Relaxed surfaces of GaAlO2 (R-3m)

Miller indices refer to the conventional cell with roughly a = 2.8 Å, c = 18.3 Å. A slab's termination, or an adsorbate's site, needn't be the most stable one. Unless it was free, the lattice is the bulk crystal's, which may come from another functional.

A (0001) slab (6 Al, 6 Ga and 12 O atoms), relaxed in r2SCAN:
24
Lattice="2.8011 0 0 0 4.8516 0 0 0 32.1234" pbc="T T F"
Ga 0 1.201 7.362
O 0 0.052 9.019
O 1.401 2.377 8.994
Al 0 3.238 9.934
Al 1.401 0.815 10.067
O 0 1.635 11.008
O 1.401 4.031 10.952
Ga 0 1.627 13.037
Ga 1.401 4.037 13.026
O 0 1.618 15.081
O 1.401 4.043 15.083
Al 0 0 16.062
Al 1.401 2.426 16.062
O 1.401 0.809 17.041
O 0 3.234 17.042
Ga 1.401 0.814 19.098
Ga 0 3.225 19.086
O 0 3.217 21.115
O 1.401 0.821 21.171
Al 1.401 4.036 22.056
Al 0 1.613 22.19
O 1.401 2.474 23.13
O 0 4.799 23.104
Ga 0 3.651 24.762

A (0001) slab (3 Al, 3 Ga and 6 O atoms), relaxed in r2SCAN with the first 4 atoms held:
12
Lattice="2.8011 0 0 -1.4005 2.4258 0 0 0 30.0726" pbc="T T F"
O 0 1.617 13.031
Al 0 0 14.011
O 1.401 0.809 14.991
Ga 1.401 0.809 17.041
O 0 0 7.126
Al 1.401 0.809 7.882
O 0 1.617 9.063
Ga 0 1.617 10.914
O 1.401 0.809 19.153
Al 0 1.617 20.101
O 0 0 21.115
Ga 0 0 23.105

A (0 1 -1 11) slab (16 Al, 16 Ga and 32 O atoms), relaxed in r2SCAN:
64
Lattice="5.6022 0 0 1.4005 10.7634 0 0 0 24.8682" pbc="T T F"
Ga 5.602 1.788 6.345
O 1.349 3.308 7.293
O 4.253 3.308 7.293
Al 2.801 4.455 7.77
Al 5.602 4.505 7.842
O 1.413 5.649 7.989
O 4.189 5.65 7.989
Ga 2.802 8.774 8.469
Ga 5.601 8.792 8.453
O 5.602 1.247 8.629
O 2.801 1.222 8.691
Al 1.42 2.384 8.983
Al 4.182 2.384 8.983
O 2.801 3.636 9.422
O 5.602 3.636 9.466
Ga 1.41 6.665 9.668
Ga 4.192 6.665 9.668
O 2.795 9.932 10.003
O 5.608 9.932 10.002
Al 2.801 0.431 10.335
Al 5.602 0.43 10.334
O 1.39 1.609 10.762
O 4.212 1.609 10.762
Ga 2.801 4.721 11.127
Ga 5.603 4.715 11.133
O 1.401 7.914 11.392
O 4.201 7.915 11.39
Al 2.801 9.132 11.754
Al 5.603 9.131 11.752
O 1.4 10.356 12.076
O 4.202 10.356 12.069
Ga 1.401 2.745 12.434
Ga 4.201 2.745 12.434
O 2.801 5.897 12.8
O 5.602 5.897 12.792
Al 1.4 7.122 13.116
Al 4.202 7.121 13.114
O 2.802 8.339 13.478
O 5.602 8.339 13.476
Ga 2.801 0.769 13.741
Ga 5.602 0.775 13.735
O 1.39 3.881 14.106
O 4.212 3.881 14.106
Al 2.801 5.059 14.533
Al 5.602 5.06 14.534
O 1.394 6.322 14.866
O 4.208 6.322 14.865
Ga 2.81 9.588 15.2
Ga 5.593 9.588 15.2
O 2.801 1.853 15.446
O 5.602 1.854 15.402
Al 1.42 3.105 15.885
Al 4.182 3.106 15.885
O 5.602 4.243 16.24
O 2.801 4.268 16.177
Ga 1.402 7.462 16.415
Ga 4.201 7.479 16.399
O 2.813 10.604 16.879
O 5.59 10.604 16.88
Al 5.602 0.984 17.027
Al 2.801 1.035 17.098
O 1.349 2.182 17.575
O 4.253 2.182 17.575
Ga 5.602 3.702 18.523
